Relaxed crystal structures

MgRhSb (F-43m), relaxed in r2SCAN+rVV10:
{"group": "F-43m", "cell": {"a": 6.181}, "sites": [["Mg", "4b", 0.5, 0.5, 0.5], ["Rh", "4c", 0.25, 0.25, 0.25], ["Sb", "4a", 0, 0, 0]]}

MgRhSb (Pnma), relaxed in r2SCAN+rVV10:
{"group": "Pnma", "cell": {"a": 6.523, "b": 4.055, "c": 8.474}, "sites": [["Mg", "4c", 0.017, 0.25, 0.6806], ["Sb", "4c", 0.1818, 0.25, 0.0551], ["Rh", "4c", 0.7917, 0.25, 0.1472]]}

LiNiSb (F-43m), relaxed in r2SCAN+rVV10:
{"group": "F-43m", "cell": {"a": 5.844}, "sites": [["Li", "4b", 0.5, 0.5, 0.5], ["Ni", "4c", 0.25, 0.25, 0.25], ["Sb", "4a", 0, 0, 0]]}

RhZnSb (R-3m), relaxed in r2SCAN+rVV10:
{"group": "R-3m", "cell": {"a": 4.297, "c": 20.332}, "sites": [["Zn", "3a", 0, 0, 0], ["Zn", "3b", 0, 0, 0.5], ["Rh", "6c", 0, 0, 0.1254], ["Sb", "6c", 0, 0, 0.2581]]}

Ru8PdZn7Sb8 (Fm-3m), relaxed in r2SCAN+rVV10:
{"group": "Fm-3m", "cell": {"a": 11.924}, "sites": [["Ru", "32f", 0.1245, 0.1245, 0.1245], ["Pd", "4b", 0.5, 0.5, 0.5], ["Zn", "4a", 0, 0, 0], ["Zn", "24d", 0, 0.25, 0.25], ["Sb", "8c", 0.25, 0.25, 0.25], ["Sb", "24e", 0.2668, 0, 0]]}

Ru9Zn6GeSb8 (Fm-3m), relaxed in r2SCAN+rVV10:
{"group": "Fm-3m", "cell": {"a": 11.874}, "sites": [["Ru", "32f", 0.123, 0.123, 0.123], ["Ru", "4b", 0.5, 0.5, 0.5], ["Ge", "4a", 0, 0, 0], ["Zn", "24d", 0, 0.25, 0.25], ["Sb", "8c", 0.25, 0.25, 0.25], ["Sb", "24e", 0.2753, 0, 0]]}

NiRu8Zn7Sb8 (Fm-3m), relaxed in r2SCAN+rVV10:
{"group": "Fm-3m", "cell": {"a": 11.874}, "sites": [["Ru", "32f", 0.1243, 0.1243, 0.1243], ["Ni", "4b", 0.5, 0.5, 0.5], ["Zn", "4a", 0, 0, 0], ["Zn", "24d", 0, 0.25, 0.25], ["Sb", "8c", 0.25, 0.25, 0.25], ["Sb", "24e", 0.2705, 0, 0]]}

RhZnSb (Fm-3m), relaxed in r2SCAN+rVV10:
{"group": "Fm-3m", "cell": {"a": 12.054}, "sites": [["Rh", "32f", 0.1238, 0.1238, 0.1238], ["Zn", "4b", 0.5, 0.5, 0.5], ["Zn", "4a", 0, 0, 0], ["Zn", "24d", 0, 0.25, 0.25], ["Sb", "8c", 0.25, 0.25, 0.25], ["Sb", "24e", 0.2637, 0, 0]]}

Rh8CdZn7Sb8 (Fm-3m), relaxed in r2SCAN+rVV10:
{"group": "Fm-3m", "cell": {"a": 12.149}, "sites": [["Rh", "32f", 0.1241, 0.1241, 0.1241], ["Cd", "4b", 0.5, 0.5, 0.5], ["Zn", "4a", 0, 0, 0], ["Zn", "24d", 0, 0.25, 0.25], ["Sb", "8c", 0.25, 0.25, 0.25], ["Sb", "24e", 0.2579, 0, 0]]}

Rh8CdZn7Sb8 (R-3m), relaxed in r2SCAN+rVV10:
{"group": "R-3m", "cell": {"a": 8.625, "c": 20.616}, "sites": [["Cd", "3a", 0, 0, 0], ["Zn", "9e", 0.5, 0, 0], ["Zn", "3b", 0, 0, 0.5], ["Zn", "9d", 0.5, 0, 0.5], ["Rh", "6c", 0, 0, 0.1307], ["Rh", "18h", 0.4995, 0.5005, 0.1246], ["Sb", "6c", 0, 0, 0.2592], ["Sb", "18h", 0.4988, 0.5012, 0.2553]]}

Rh8CdZn7Sb8 (Immm), relaxed in r2SCAN+rVV10:
{"group": "Immm", "cell": {"a": 8.69, "b": 8.511, "c": 12.049}, "sites": [["Zn", "2a", 0, 0, 0], ["Cd", "2b", 0, 0.5, 0.5], ["Zn", "2c", 0.5, 0.5, 0], ["Zn", "2d", 0.5, 0, 0.5], ["Zn", "8k", 0.25, 0.25, 0.25], ["Rh", "8m", 0.2402, 0, 0.1283], ["Rh", "8l", 0, 0.2475, 0.1249], ["Sb", "4j", 0.5, 0, 0.2501], ["Sb", "4i", 0, 0, 0.2664], ["Sb", "8n", 0.2566, 0.2641, 0]]}
